Relaxed crystal structures

LuCrOSe2 (C2/m), relaxed in r2SCAN:
{"group": "C2/m", "cell": {"a": 11.561, "b": 3.659, "c": 8.133, "beta": 93.43}, "sites": [["Lu", "4i", 0.2278, 0, 0.3154], ["Cr", "2a", 0, 0, 0], ["Cr", "2d", 0, 0.5, 0.5], ["O", "4i", 0.3328, 0, 0.5579], ["Se", "4i", 0.0578, 0, 0.705], ["Se", "4i", 0.3547, 0, 0.9539]]}

LaCrOSe2 (C2/m), relaxed in r2SCAN:
{"group": "C2/m", "cell": {"a": 11.832, "b": 3.888, "c": 8.331, "beta": 89.86}, "sites": [["La", "4i", 0.2279, 0, 0.3043], ["Cr", "2a", 0, 0, 0], ["Cr", "2d", 0, 0.5, 0.5], ["O", "4i", 0.3362, 0, 0.5567], ["Se", "4i", 0.0453, 0, 0.6975], ["Se", "4i", 0.3621, 0, 0.9717]]}

BiCuCr2O6 (Imm2), relaxed in r2SCAN:
{"group": "Imm2", "cell": {"a": 7.481, "b": 7.664, "c": 7.294}, "sites": [["Bi", "2a", 0, 0, 0.042], ["Bi", "2b", 0, 0.5, 0.02], ["Cu", "2a", 0, 0, 0.5031], ["Cu", "2b", 0, 0.5, 0.4995], ["Cr", "8e", 0.2585, 0.2526, 0.2509], ["O", "4d", 0, 0.1743, 0.2996], ["O", "4d", 0, 0.1769, 0.6967], ["O", "4c", 0.3156, 0, 0.2001], ["O", "4c", 0.3207, 0, 0.7905], ["O", "8e", 0.188, 0.2672, 1.0019]]}

LiBiCr2O6 (Imm2), relaxed in r2SCAN:
{"group": "Imm2", "cell": {"a": 7.403, "b": 7.619, "c": 7.387}, "sites": [["Bi", "2a", 0, 0, 0.0704], ["Bi", "2b", 0, 0.5, 0.042], ["Li", "2a", 0, 0, 0.4991], ["Li", "2b", 0, 0.5, 0.508], ["Cr", "8e", 0.2641, 0.2542, 0.2564], ["O", "4d", 0, 0.1913, 0.2934], ["O", "4d", 0, 0.1895, 0.7139], ["O", "4c", 0.2975, 0, 0.2126], ["O", "4c", 0.3107, 0, 0.7843], ["O", "8e", 0.2008, 0.2723, 1.0066]]}

AgBiCr2O6 (Imm2), relaxed in r2SCAN:
{"group": "Imm2", "cell": {"a": 7.543, "b": 7.638, "c": 7.526}, "sites": [["Bi", "2a", 0, 0, 0.055], ["Bi", "2b", 0, 0.5, 0.0308], ["Ag", "2a", 0, 0, 0.5255], ["Ag", "2b", 0, 0.5, 0.5224], ["Cr", "8e", 0.2552, 0.2525, 0.2736], ["O", "4d", 0, 0.1855, 0.3051], ["O", "4d", 0, 0.1883, 0.7377], ["O", "4c", 0.308, 0, 0.2486], ["O", "4c", 0.3127, 0, 0.7908], ["O", "8e", 0.195, 0.2574, 0.0237]]}

Sr2CrOsO6 (R-3), relaxed in r2SCAN:
{"group": "R-3", "cell": {"a": 5.526, "c": 13.45}, "sites": [["Sr", "6c", 0, 0, 0.2499], ["Cr", "3a", 0, 0, 0], ["Os", "3b", 0, 0, 0.5], ["O", "18f", 0.5315, -0.0002, 0.25]]}
